Relaxed structures from a DFT study of an adlayer of NH2 on W(110)

They can include metastable forms and reference structures, such as a clean host or a free molecule. Learned potentials proposed many of the starting structures, and made any amorphous part.

A slab (H2NW64), relaxed in rev-vdW-DF2 with the first 32 atoms held:
67
Lattice="10.9878 0 0 -3.6626 10.3594 0 0 0 22.5" pbc="T T F"
W 0 0 6
W 2.747 0 6
W 5.494 0 6
W 8.241 0 6
W -0.916 2.59 6
W 1.831 2.59 6
W 4.578 2.59 6
W 7.325 2.59 6
W -1.831 5.18 6
W 0.916 5.18 6
W 3.663 5.18 6
W 6.41 5.18 6
W -2.747 7.769 6
W 0 7.769 6
W 2.747 7.769 6
W 5.494 7.769 6
W 0.916 1.295 8.243
W 3.663 1.295 8.243
W 6.41 1.295 8.243
W 9.156 1.295 8.243
W 0 3.885 8.243
W 2.747 3.885 8.243
W 5.494 3.885 8.243
W 8.241 3.885 8.243
W -0.916 6.475 8.243
W 1.831 6.475 8.243
W 4.578 6.475 8.243
W 7.325 6.475 8.243
W -1.831 9.064 8.243
W 0.916 9.064 8.243
W 3.663 9.064 8.243
W 6.41 9.064 8.243
W 0.001 0.003 10.486
W 2.748 0 10.491
W 8.239 -0.001 10.478
W -0.916 2.592 10.487
W 1.83 2.589 10.491
W 4.577 2.587 10.486
W 7.327 2.59 10.478
W 0.912 5.181 10.489
W 3.651 5.181 10.486
W 6.402 5.189 10.502
W 9.148 5.19 10.492
W -2.735 7.768 10.486
W 0.004 7.768 10.489
W 2.755 7.76 10.492
W 5.502 7.76 10.502
W 1.831 10.356 10.487
W 5.478 3.827 12.622
W 6.426 9.122 12.622
W 0.922 1.3 12.661
W 3.656 1.29 12.661
W 6.416 1.282 12.652
W 9.15 1.308 12.652
W -0.007 3.889 12.654
W 2.736 3.885 12.653
W 8.221 3.876 12.652
W -0.933 6.476 12.656
W 1.849 6.473 12.656
W 4.576 6.493 12.741
W 7.328 6.456 12.741
W -1.821 9.064 12.653
W 0.922 9.06 12.654
W 3.682 9.073 12.652
N 5.952 6.474 14.425
H 6.019 5.648 15.027
H 5.884 7.301 15.027

A slab (H2NW64), relaxed in rev-vdW-DF2 with the first 32 atoms held:
67
Lattice="10.9878 0 0 -3.6626 10.3594 0 0 0 22.5" pbc="T T F"
W 0 0 6
W 2.747 0 6
W 5.494 0 6
W 8.241 0 6
W -0.916 2.59 6
W 1.831 2.59 6
W 4.578 2.59 6
W 7.325 2.59 6
W -1.831 5.18 6
W 0.916 5.18 6
W 3.663 5.18 6
W 6.41 5.18 6
W -2.747 7.769 6
W 0 7.769 6
W 2.747 7.769 6
W 5.494 7.769 6
W 0.916 1.295 8.243
W 3.663 1.295 8.243
W 6.41 1.295 8.243
W 9.156 1.295 8.243
W 0 3.885 8.243
W 2.747 3.885 8.243
W 5.494 3.885 8.243
W 8.241 3.885 8.243
W -0.916 6.475 8.243
W 1.831 6.475 8.243
W 4.578 6.475 8.243
W 7.325 6.475 8.243
W -1.831 9.064 8.243
W 0.916 9.064 8.243
W 3.663 9.064 8.243
W 6.41 9.064 8.243
W -0.001 -0.001 10.487
W 5.493 0.001 10.484
W 8.241 0 10.491
W 1.832 2.59 10.482
W 4.557 2.605 10.498
W 7.324 2.59 10.484
W 10.069 2.591 10.489
W -1.83 5.179 10.485
W 0.937 5.165 10.498
W 3.662 5.179 10.482
W 6.412 5.179 10.489
W -2.747 7.77 10.491
W 0.001 7.768 10.484
W 2.745 7.772 10.489
W 5.495 7.77 10.487
W -0.914 10.357 10.489
W 0.901 1.274 12.636
W 3.651 1.282 12.641
W -0.008 3.87 12.642
W 5.502 3.899 12.642
W 1.843 6.487 12.641
W 4.593 6.496 12.636
W 6.403 1.299 12.65
W 9.148 1.292 12.658
W 8.241 3.885 12.652
W -0.909 6.47 12.65
W 7.334 6.477 12.658
W -1.831 9.056 12.658
W 0.916 9.064 12.652
W 3.662 9.073 12.658
W 6.41 9.065 12.663
W 2.747 3.885 12.874
N 2.747 3.884 14.85
H 2.264 3.197 15.431
H 3.23 4.57 15.432

A slab (H8N4W64), relaxed in rev-vdW-DF2 with the first 32 atoms held:
76
Lattice="10.9878 0 0 -3.6626 10.3594 0 0 0 22.5" pbc="T T F"
W 0 0 6
W 2.747 0 6
W 5.494 0 6
W 8.241 0 6
W -0.916 2.59 6
W 1.831 2.59 6
W 4.578 2.59 6
W 7.325 2.59 6
W -1.831 5.18 6
W 0.916 5.18 6
W 3.663 5.18 6
W 6.41 5.18 6
W -2.747 7.769 6
W 0 7.769 6
W 2.747 7.769 6
W 5.494 7.769 6
W 0.916 1.295 8.243
W 3.663 1.295 8.243
W 6.41 1.295 8.243
W 9.156 1.295 8.243
W 0 3.885 8.243
W 2.747 3.885 8.243
W 5.494 3.885 8.243
W 8.241 3.885 8.243
W -0.916 6.475 8.243
W 1.831 6.475 8.243
W 4.578 6.475 8.243
W 7.325 6.475 8.243
W -1.831 9.064 8.243
W 0.916 9.064 8.243
W 3.663 9.064 8.243
W 6.41 9.064 8.243
W 2.744 0.006 10.475
W 8.244 0 10.506
W -0.912 2.59 10.506
W 1.827 2.588 10.506
W 4.576 2.596 10.475
W 7.328 2.583 10.476
W -1.829 5.173 10.476
W 0.919 5.18 10.506
W 3.659 5.178 10.506
W 6.407 5.186 10.475
W -2.749 7.776 10.475
W 0.002 7.763 10.476
W 2.751 7.77 10.506
W 5.49 7.768 10.506
W 1.834 10.352 10.476
W 7.321 10.358 10.506
W 3.643 1.271 12.643
W 6.428 1.317 12.644
W 5.474 3.861 12.643
W 8.26 3.907 12.644
W -0.897 6.496 12.644
W 7.306 6.451 12.643
W -1.851 9.041 12.643
W 0.935 9.086 12.644
W 0.904 1.198 12.705
W 9.167 1.389 12.705
W 2.735 3.788 12.705
W 0.01 3.979 12.705
W 4.566 6.378 12.705
W 1.841 6.569 12.705
W 6.397 8.968 12.705
W 3.673 9.159 12.705
N 10.529 1.29 14.407
N 1.373 3.88 14.407
N 3.204 6.47 14.407
N 5.035 9.06 14.407
H 10.595 0.456 14.999
H -0.527 2.119 15.006
H 1.438 3.045 15
H 1.304 4.709 15.006
H 3.269 5.635 14.999
H 3.135 7.299 15.006
H 5.101 8.225 14.999
H 4.967 9.889 15.006

A slab (H8N4W64), relaxed in rev-vdW-DF2 with the first 32 atoms held:
76
Lattice="10.9878 0 0 -3.6626 10.3594 0 0 0 22.5" pbc="T T F"
W 0 0 6
W 2.747 0 6
W 5.494 0 6
W 8.241 0 6
W -0.916 2.59 6
W 1.831 2.59 6
W 4.578 2.59 6
W 7.325 2.59 6
W -1.831 5.18 6
W 0.916 5.18 6
W 3.663 5.18 6
W 6.41 5.18 6
W -2.747 7.769 6
W 0 7.769 6
W 2.747 7.769 6
W 5.494 7.769 6
W 0.916 1.295 8.243
W 3.663 1.295 8.243
W 6.41 1.295 8.243
W 9.156 1.295 8.243
W 0 3.885 8.243
W 2.747 3.885 8.243
W 5.494 3.885 8.243
W 8.241 3.885 8.243
W -0.916 6.475 8.243
W 1.831 6.475 8.243
W 4.578 6.475 8.243
W 7.325 6.475 8.243
W -1.831 9.064 8.243
W 0.916 9.064 8.243
W 3.663 9.064 8.243
W 6.41 9.064 8.243
W 2.743 0.003 10.488
W 1.826 2.587 10.485
W 4.575 2.587 10.472
W 7.33 2.582 10.472
W 10.063 2.597 10.491
W 0.896 5.181 10.478
W 3.653 5.185 10.48
W 6.412 5.183 10.489
W 9.147 5.184 10.507
W -2.745 7.777 10.514
W -0.001 7.769 10.502
W 2.75 7.762 10.492
W 5.503 7.778 10.498
W -3.644 10.355 10.494
W 1.84 10.351 10.478
W 4.592 10.354 10.493
W 3.672 1.276 12.648
W 6.427 1.314 12.641
W 9.176 1.37 12.62
W 2.703 3.828 12.612
W 5.433 3.823 12.607
W 1.003 9.111 12.621
W 0.919 1.281 12.657
W -0.009 3.921 12.653
W 8.245 3.899 12.733
W 4.554 6.37 12.687
W 7.209 6.436 12.702
W -0.819 6.509 12.7
W 1.836 6.507 12.722
W 6.431 9.013 12.734
W -1.867 9.07 12.739
W 3.693 9.149 12.692
N 7.75 5.187 14.412
N 3.213 6.448 14.407
N -1.348 7.769 14.405
N 5.036 9.083 14.408
H 6.966 4.932 15.019
H 8.571 5.381 14.995
H 3.233 5.619 15.008
H 3.138 7.284 14.996
H -2.166 7.575 14.993
H -0.559 8.013 15.01
H 5.114 8.249 15
H 5.001 9.912 15.008

A slab (H8N4W64), relaxed in rev-vdW-DF2 with the first 32 atoms held:
76
Lattice="10.9878 0 0 -3.6626 10.3594 0 0 0 22.5" pbc="T T F"
W 0 0 6
W 2.747 0 6
W 5.494 0 6
W 8.241 0 6
W -0.916 2.59 6
W 1.831 2.59 6
W 4.578 2.59 6
W 7.325 2.59 6
W -1.831 5.18 6
W 0.916 5.18 6
W 3.663 5.18 6
W 6.41 5.18 6
W -2.747 7.769 6
W 0 7.769 6
W 2.747 7.769 6
W 5.494 7.769 6
W 0.916 1.295 8.243
W 3.663 1.295 8.243
W 6.41 1.295 8.243
W 9.156 1.295 8.243
W 0 3.885 8.243
W 2.747 3.885 8.243
W 5.494 3.885 8.243
W 8.241 3.885 8.243
W -0.916 6.475 8.243
W 1.831 6.475 8.243
W 4.578 6.475 8.243
W 7.325 6.475 8.243
W -1.831 9.064 8.243
W 0.916 9.064 8.243
W 3.663 9.064 8.243
W 6.41 9.064 8.243
W 2.729 0.015 10.502
W 5.49 0.001 10.489
W 8.218 0.005 10.486
W 10.965 0.013 10.498
W 1.847 2.578 10.484
W 4.598 2.579 10.492
W 7.328 2.579 10.508
W 10.076 2.571 10.498
W 0.915 5.178 10.463
W 3.675 5.182 10.481
W 6.418 5.181 10.507
W 9.147 5.185 10.485
W -2.75 7.78 10.477
W 0.007 7.772 10.476
W 2.751 7.769 10.485
W 5.502 7.763 10.494
W 2.752 3.921 12.605
W 0.05 3.954 12.612
W -0.864 6.515 12.612
W -1.869 9.013 12.62
W 6.393 9.011 12.616
W 0.902 9.056 12.649
W 3.648 9.073 12.648
W 3.621 1.236 12.698
W 6.434 1.289 12.735
W 9.139 1.352 12.734
W 5.424 3.853 12.694
W 8.339 3.931 12.695
W 4.588 6.442 12.665
W 1.853 6.485 12.651
W 7.31 6.463 12.739
W 0.902 1.3 12.827
N 5.919 2.593 14.409
N 7.831 5.175 14.416
N 2.409 1.294 14.46
N 10.402 1.307 14.457
H 5.128 2.356 15.015
H 6.741 2.771 14.996
H 7.015 4.981 15.006
H 8.618 5.432 15.018
H 2.446 0.464 15.06
H 10.452 0.479 15.058
H -0.628 2.139 15.054
H 2.32 2.125 15.054

A slab (H8N4W64), relaxed in rev-vdW-DF2 with the first 32 atoms held:
76
Lattice="10.9878 0 0 -3.6626 10.3594 0 0 0 22.5" pbc="T T F"
W 0 0 6
W 2.747 0 6
W 5.494 0 6
W 8.241 0 6
W -0.916 2.59 6
W 1.831 2.59 6
W 4.578 2.59 6
W 7.325 2.59 6
W -1.831 5.18 6
W 0.916 5.18 6
W 3.663 5.18 6
W 6.41 5.18 6
W -2.747 7.769 6
W 0 7.769 6
W 2.747 7.769 6
W 5.494 7.769 6
W 0.916 1.295 8.243
W 3.663 1.295 8.243
W 6.41 1.295 8.243
W 9.156 1.295 8.243
W 0 3.885 8.243
W 2.747 3.885 8.243
W 5.494 3.885 8.243
W 8.241 3.885 8.243
W -0.916 6.475 8.243
W 1.831 6.475 8.243
W 4.578 6.475 8.243
W 7.325 6.475 8.243
W -1.831 9.064 8.243
W 0.916 9.064 8.243
W 3.663 9.064 8.243
W 6.41 9.064 8.243
W 8.239 0.002 10.501
W 1.823 2.595 10.488
W 4.585 2.594 10.486
W 7.308 2.596 10.484
W 10.063 2.595 10.473
W -1.822 5.176 10.488
W 0.919 5.176 10.509
W 3.671 5.178 10.508
W 6.404 5.196 10.479
W 0.002 7.76 10.482
W 2.755 7.766 10.507
W 5.49 7.779 10.515
W 8.235 7.776 10.492
W 1.84 10.342 10.473
W -3.654 10.351 10.483
W -0.913 10.354 10.47
W 0.886 1.233 12.612
W 3.613 1.236 12.605
W 9.18 1.377 12.611
W 8.287 3.929 12.611
W 7.301 6.475 12.648
W 0.945 9.074 12.642
W 6.435 1.323 12.723
W 2.728 3.768 12.7
W 0.008 3.904 12.738
W 5.437 3.862 12.726
W 4.59 6.377 12.702
W -0.882 6.489 12.659
W 1.839 6.555 12.701
W -1.835 9.038 12.655
W 6.412 9.05 12.747
W 3.669 9.181 12.708
N 5.959 2.598 14.421
N 1.388 3.84 14.421
N 3.211 6.475 14.394
N 5.021 9.09 14.419
H 5.167 2.355 15.022
H 6.758 2.842 15.014
H 1.409 3.012 15.021
H 1.302 4.672 15.014
H 3.281 5.645 14.992
H 3.135 7.308 14.989
H 5.111 8.255 15.008
H 4.994 9.915 15.024

A slab (H12N6W64), relaxed in rev-vdW-DF2 with the first 32 atoms held:
82
Lattice="10.9878 0 0 -3.6626 10.3594 0 0 0 22.5" pbc="T T F"
W 0 0 6
W 2.747 0 6
W 5.494 0 6
W 8.241 0 6
W -0.916 2.59 6
W 1.831 2.59 6
W 4.578 2.59 6
W 7.325 2.59 6
W -1.831 5.18 6
W 0.916 5.18 6
W 3.663 5.18 6
W 6.41 5.18 6
W -2.747 7.769 6
W 0 7.769 6
W 2.747 7.769 6
W 5.494 7.769 6
W 0.916 1.295 8.243
W 3.663 1.295 8.243
W 6.41 1.295 8.243
W 9.156 1.295 8.243
W 0 3.885 8.243
W 2.747 3.885 8.243
W 5.494 3.885 8.243
W 8.241 3.885 8.243
W -0.916 6.475 8.243
W 1.831 6.475 8.243
W 4.578 6.475 8.243
W 7.325 6.475 8.243
W -1.831 9.064 8.243
W 0.916 9.064 8.243
W 3.663 9.064 8.243
W 6.41 9.064 8.243
W 2.74 0.013 10.477
W 8.249 0.002 10.504
W 1.823 2.587 10.504
W 4.57 2.595 10.475
W 7.332 2.577 10.477
W 10.067 2.593 10.511
W 0.909 5.179 10.495
W 3.659 5.179 10.488
W 6.413 5.181 10.482
W 9.151 5.172 10.495
W -2.742 7.777 10.495
W -0.003 7.768 10.482
W 2.751 7.77 10.488
W 5.501 7.77 10.495
W -3.658 10.356 10.511
W 1.839 10.354 10.475
W 3.642 1.272 12.642
W 6.43 1.318 12.642
W 5.427 3.827 12.607
W 0.982 9.122 12.607
W 0.914 1.191 12.704
W 9.158 1.399 12.704
W 2.716 3.797 12.695
W 8.284 3.904 12.724
W 0 4.007 12.7
W 4.552 6.37 12.686
W 7.223 6.421 12.686
W -0.813 6.528 12.686
W 1.858 6.579 12.686
W 6.41 8.943 12.7
W -1.875 9.046 12.724
W 3.693 9.152 12.695
N -0.458 1.295 14.399
N 1.366 3.893 14.404
N 7.756 5.181 14.408
N 3.205 6.474 14.402
N -1.347 7.768 14.408
N 5.044 9.057 14.404
H 10.594 0.462 14.994
H -0.521 2.128 14.993
H 1.429 3.061 14.998
H 1.311 4.728 14.997
H 6.968 4.919 15.006
H 8.568 5.394 14.996
H 3.258 5.64 14.995
H 3.152 7.309 14.995
H -2.159 7.555 14.997
H -0.559 8.03 15.006
H 5.098 8.222 14.997
H 4.98 9.889 14.998

A slab (H12N6W64), relaxed in rev-vdW-DF2 with the first 32 atoms held:
82
Lattice="10.9878 0 0 -3.6626 10.3594 0 0 0 22.5" pbc="T T F"
W 0 0 6
W 2.747 0 6
W 5.494 0 6
W 8.241 0 6
W -0.916 2.59 6
W 1.831 2.59 6
W 4.578 2.59 6
W 7.325 2.59 6
W -1.831 5.18 6
W 0.916 5.18 6
W 3.663 5.18 6
W 6.41 5.18 6
W -2.747 7.769 6
W 0 7.769 6
W 2.747 7.769 6
W 5.494 7.769 6
W 0.916 1.295 8.243
W 3.663 1.295 8.243
W 6.41 1.295 8.243
W 9.156 1.295 8.243
W 0 3.885 8.243
W 2.747 3.885 8.243
W 5.494 3.885 8.243
W 8.241 3.885 8.243
W -0.916 6.475 8.243
W 1.831 6.475 8.243
W 4.578 6.475 8.243
W 7.325 6.475 8.243
W -1.831 9.064 8.243
W 0.916 9.064 8.243
W 3.663 9.064 8.243
W 6.41 9.064 8.243
W 2.746 0.001 10.482
W 5.482 0.003 10.496
W 8.225 0.006 10.479
W 10.977 0.005 10.481
W 1.84 2.591 10.489
W 4.58 2.595 10.498
W 7.33 2.588 10.507
W 10.065 2.585 10.494
W 0.925 5.175 10.489
W 3.669 5.19 10.503
W 6.411 5.185 10.513
W 9.154 5.177 10.49
W 0.013 7.754 10.473
W 2.747 7.772 10.497
W 5.509 7.758 10.489
W 8.235 7.771 10.472
W -0.844 6.522 12.606
W -1.882 9.004 12.599
W 6.382 9 12.609
W 3.677 9.148 12.611
W 0.878 1.188 12.684
W 3.548 1.234 12.692
W 6.492 1.334 12.691
W 9.157 1.353 12.728
W 2.745 3.775 12.689
W 5.392 3.855 12.697
W 8.361 3.935 12.702
W 0.027 3.974 12.683
W 4.59 6.422 12.743
W 7.295 6.455 12.739
W 1.857 6.583 12.696
W 0.938 9.089 12.726
N 4.092 0.009 14.415
N 10.536 1.259 14.413
N 5.944 2.592 14.392
N 1.381 3.889 14.393
N 7.829 5.177 14.42
N 3.199 6.489 14.418
H 4.906 0.218 15.002
H 10.55 0.426 15.008
H -0.521 2.092 15.007
H 5.137 2.371 14.985
H 6.751 2.806 14.986
H 1.435 3.056 14.988
H 1.322 4.725 14.983
H 7.016 4.972 15.01
H 8.616 5.439 15.018
H 3.271 5.653 15.007
H 3.177 7.318 15.017
H -0.356 10.102 15.014

A slab (H12N6W64), relaxed in rev-vdW-DF2 with the first 32 atoms held:
82
Lattice="10.9878 0 0 -3.6626 10.3594 0 0 0 22.5" pbc="T T F"
W 0 0 6
W 2.747 0 6
W 5.494 0 6
W 8.241 0 6
W -0.916 2.59 6
W 1.831 2.59 6
W 4.578 2.59 6
W 7.325 2.59 6
W -1.831 5.18 6
W 0.916 5.18 6
W 3.663 5.18 6
W 6.41 5.18 6
W -2.747 7.769 6
W 0 7.769 6
W 2.747 7.769 6
W 5.494 7.769 6
W 0.916 1.295 8.243
W 3.663 1.295 8.243
W 6.41 1.295 8.243
W 9.156 1.295 8.243
W 0 3.885 8.243
W 2.747 3.885 8.243
W 5.494 3.885 8.243
W 8.241 3.885 8.243
W -0.916 6.475 8.243
W 1.831 6.475 8.243
W 4.578 6.475 8.243
W 7.325 6.475 8.243
W -1.831 9.064 8.243
W 0.916 9.064 8.243
W 3.663 9.064 8.243
W 6.41 9.064 8.243
W 2.736 0.014 10.473
W 8.235 0.006 10.505
W -0.907 2.585 10.497
W 1.823 2.594 10.498
W 4.587 2.595 10.488
W 7.318 2.585 10.488
W -1.82 5.166 10.473
W 0.909 5.186 10.505
W 3.669 5.173 10.505
W 6.399 5.194 10.473
W -2.739 7.774 10.488
W -0.008 7.765 10.488
W 2.755 7.765 10.497
W 5.486 7.774 10.498
W 1.842 10.346 10.473
W -3.657 10.353 10.505
W 3.608 1.255 12.602
W 8.298 3.927 12.602
W 7.271 6.435 12.602
W 0.973 9.107 12.602
W 0.905 1.189 12.698
W 6.462 1.329 12.73
W 9.177 1.401 12.696
W 2.73 3.782 12.697
W 5.443 3.854 12.73
W 0.013 3.993 12.698
W 4.567 6.369 12.698
W -0.863 6.509 12.73
W 1.851 6.58 12.696
W -1.882 9.034 12.73
W 6.392 8.961 12.697
W 3.676 9.172 12.698
N -0.453 1.307 14.403
N 5.954 2.592 14.432
N 1.374 3.878 14.403
N 3.209 6.486 14.403
N -1.371 7.771 14.432
N 5.037 9.058 14.403
H 10.592 0.473 14.996
H -0.511 2.141 14.997
H 5.162 2.34 15.029
H 6.748 2.846 15.026
H 1.436 3.046 14.997
H 1.322 4.714 14.994
H 3.267 5.652 14.996
H 3.151 7.321 14.997
H -2.164 7.519 15.029
H -0.577 8.026 15.026
H 5.098 8.225 14.997
H 4.984 9.894 14.994

A slab (H12N6W64), relaxed in rev-vdW-DF2 with the first 32 atoms held:
82
Lattice="10.9878 0 0 -3.6626 10.3594 0 0 0 22.5" pbc="T T F"
W 0 0 6
W 2.747 0 6
W 5.494 0 6
W 8.241 0 6
W -0.916 2.59 6
W 1.831 2.59 6
W 4.578 2.59 6
W 7.325 2.59 6
W -1.831 5.18 6
W 0.916 5.18 6
W 3.663 5.18 6
W 6.41 5.18 6
W -2.747 7.769 6
W 0 7.769 6
W 2.747 7.769 6
W 5.494 7.769 6
W 0.916 1.295 8.243
W 3.663 1.295 8.243
W 6.41 1.295 8.243
W 9.156 1.295 8.243
W 0 3.885 8.243
W 2.747 3.885 8.243
W 5.494 3.885 8.243
W 8.241 3.885 8.243
W -0.916 6.475 8.243
W 1.831 6.475 8.243
W 4.578 6.475 8.243
W 7.325 6.475 8.243
W -1.831 9.064 8.243
W 0.916 9.064 8.243
W 3.663 9.064 8.243
W 6.41 9.064 8.243
W 2.731 0.011 10.5
W 8.233 0.002 10.505
W 10.971 0.01 10.512
W -0.91 2.579 10.491
W 1.849 2.575 10.481
W 4.598 2.579 10.475
W 7.325 2.581 10.49
W 0.905 5.185 10.462
W 3.665 5.185 10.489
W 6.415 5.191 10.493
W 9.145 5.187 10.479
W -2.753 7.786 10.483
W 0.014 7.763 10.478
W 2.754 7.763 10.508
W 5.498 7.768 10.512
W 1.831 10.352 10.479
W 2.729 3.861 12.569
W 0.051 3.955 12.605
W -0.858 6.511 12.606
W -1.866 9.01 12.619
W 0.943 9.057 12.641
W 3.629 1.222 12.695
W 6.44 1.309 12.717
W 9.153 1.423 12.7
W 5.417 3.833 12.68
W 8.328 3.944 12.681
W 4.577 6.35 12.708
W 1.847 6.498 12.746
W 7.27 6.457 12.729
W 6.417 8.975 12.695
W 3.653 9.162 12.7
W 0.904 1.31 12.817
N 10.401 1.339 14.445
N 5.919 2.592 14.408
N 7.82 5.178 14.409
N 3.226 6.455 14.426
N 5.03 9.064 14.388
N 2.413 1.247 14.46
H 2.444 0.405 15.042
H 10.498 0.506 15.036
H -0.601 2.168 15.045
H 5.135 2.334 15.013
H 6.743 2.782 14.988
H 7.011 4.965 15.001
H 8.61 5.444 15.004
H 3.247 5.63 15.03
H 3.147 7.293 15.012
H 5.104 8.231 14.981
H 4.952 9.898 14.98
H 2.328 2.067 15.068

A slab (H16N8W64), relaxed in rev-vdW-DF2 with the first 32 atoms held:
88
Lattice="10.9878 0 0 -3.6626 10.3594 0 0 0 22.5" pbc="T T F"
W 0 0 6
W 2.747 0 6
W 5.494 0 6
W 8.241 0 6
W -0.916 2.59 6
W 1.831 2.59 6
W 4.578 2.59 6
W 7.325 2.59 6
W -1.831 5.18 6
W 0.916 5.18 6
W 3.663 5.18 6
W 6.41 5.18 6
W -2.747 7.769 6
W 0 7.769 6
W 2.747 7.769 6
W 5.494 7.769 6
W 0.916 1.295 8.243
W 3.663 1.295 8.243
W 6.41 1.295 8.243
W 9.156 1.295 8.243
W 0 3.885 8.243
W 2.747 3.885 8.243
W 5.494 3.885 8.243
W 8.241 3.885 8.243
W -0.916 6.475 8.243
W 1.831 6.475 8.243
W 4.578 6.475 8.243
W 7.325 6.475 8.243
W -1.831 9.064 8.243
W 0.916 9.064 8.243
W 3.663 9.064 8.243
W 6.41 9.064 8.243
W 2.745 0.002 10.491
W 8.238 0.001 10.492
W 1.835 2.587 10.49
W 4.576 2.592 10.491
W 7.328 2.587 10.491
W 10.069 2.591 10.492
W -1.828 5.177 10.491
W 0.913 5.181 10.492
W 3.666 5.177 10.49
W 6.407 5.182 10.491
W 0.003 7.767 10.491
W 2.744 7.771 10.492
W 5.497 7.767 10.491
W 8.239 7.772 10.492
W -3.659 10.357 10.49
W 1.835 10.357 10.491
W 0.898 1.181 12.686
W 3.562 1.239 12.686
W 6.51 1.348 12.686
W 9.174 1.407 12.686
W 2.729 3.771 12.686
W 5.393 3.829 12.686
W 8.341 3.938 12.686
W 0.018 3.997 12.686
W 4.56 6.36 12.686
W 7.224 6.419 12.686
W -0.815 6.528 12.686
W 1.849 6.587 12.686
W -1.932 9.008 12.687
W 6.392 8.95 12.686
W 1.016 9.118 12.686
W 3.681 9.177 12.687
N 4.123 -0.001 14.396
N -0.457 1.29 14.396
N 5.955 2.589 14.396
N 1.374 3.88 14.396
N 7.787 5.178 14.396
N 3.205 6.469 14.396
N -1.37 7.768 14.397
N 5.037 9.059 14.397
H 4.929 0.232 14.986
H 10.583 0.453 14.986
H -0.509 2.124 14.99
H 5.151 2.361 14.989
H 6.761 2.821 14.986
H 1.426 3.042 14.985
H 1.322 4.713 14.99
H 6.982 4.95 14.989
H 8.592 5.41 14.987
H 3.257 5.632 14.986
H 3.153 7.303 14.99
H -2.175 7.541 14.989
H -0.565 8 14.987
H 5.089 8.222 14.986
H 4.985 9.893 14.991
H -0.344 10.131 14.989

A slab (H16N8W64), relaxed in rev-vdW-DF2 with the first 32 atoms held:
88
Lattice="10.9878 0 0 -3.6626 10.3594 0 0 0 22.5" pbc="T T F"
W 0 0 6
W 2.747 0 6
W 5.494 0 6
W 8.241 0 6
W -0.916 2.59 6
W 1.831 2.59 6
W 4.578 2.59 6
W 7.325 2.59 6
W -1.831 5.18 6
W 0.916 5.18 6
W 3.663 5.18 6
W 6.41 5.18 6
W -2.747 7.769 6
W 0 7.769 6
W 2.747 7.769 6
W 5.494 7.769 6
W 0.916 1.295 8.243
W 3.663 1.295 8.243
W 6.41 1.295 8.243
W 9.156 1.295 8.243
W 0 3.885 8.243
W 2.747 3.885 8.243
W 5.494 3.885 8.243
W 8.241 3.885 8.243
W -0.916 6.475 8.243
W 1.831 6.475 8.243
W 4.578 6.475 8.243
W 7.325 6.475 8.243
W -1.831 9.064 8.243
W 0.916 9.064 8.243
W 3.663 9.064 8.243
W 6.41 9.064 8.243
W 2.729 0.017 10.488
W 8.235 0.006 10.501
W -0.909 2.577 10.503
W 1.835 2.58 10.509
W 4.585 2.591 10.48
W 7.324 2.584 10.494
W -1.83 5.174 10.488
W 0.908 5.179 10.48
W 3.67 5.184 10.485
W 6.41 5.186 10.49
W -2.748 7.776 10.489
W 0.002 7.765 10.47
W 2.755 7.769 10.483
W 5.496 7.77 10.496
W 1.835 10.358 10.472
W 7.318 10.356 10.506
W 2.728 3.836 12.647
W 0.985 9.098 12.588
W 3.621 1.214 12.688
W 6.437 1.321 12.723
W 9.154 1.412 12.699
W 5.392 3.826 12.686
W 8.334 3.93 12.68
W 0.023 4.007 12.682
W 4.568 6.363 12.687
W 7.229 6.429 12.686
W -0.806 6.534 12.674
W 1.866 6.582 12.68
W -1.893 9.003 12.681
W 6.403 8.956 12.69
W 3.683 9.167 12.693
W 0.9 1.198 12.791
N 10.414 1.319 14.436
N 5.929 2.605 14.418
N 1.371 3.947 14.39
N 7.788 5.179 14.392
N 3.216 6.485 14.399
N -1.326 7.787 14.405
N 5.038 9.059 14.398
N 2.443 1.105 14.467
H 1.305 4.811 14.937
H 2.486 0.227 14.989
H 10.486 0.49 15.036
H -0.61 2.155 15.027
H 5.149 2.34 15.025
H 6.752 2.807 14.995
H 1.295 3.157 15.039
H 6.984 4.952 14.985
H 8.595 5.407 14.981
H 3.268 5.65 14.99
H 3.166 7.32 14.991
H -2.124 7.562 15.009
H -0.509 8.007 14.984
H 5.096 8.224 14.989
H 4.966 9.894 14.989
H 2.459 1.87 15.149
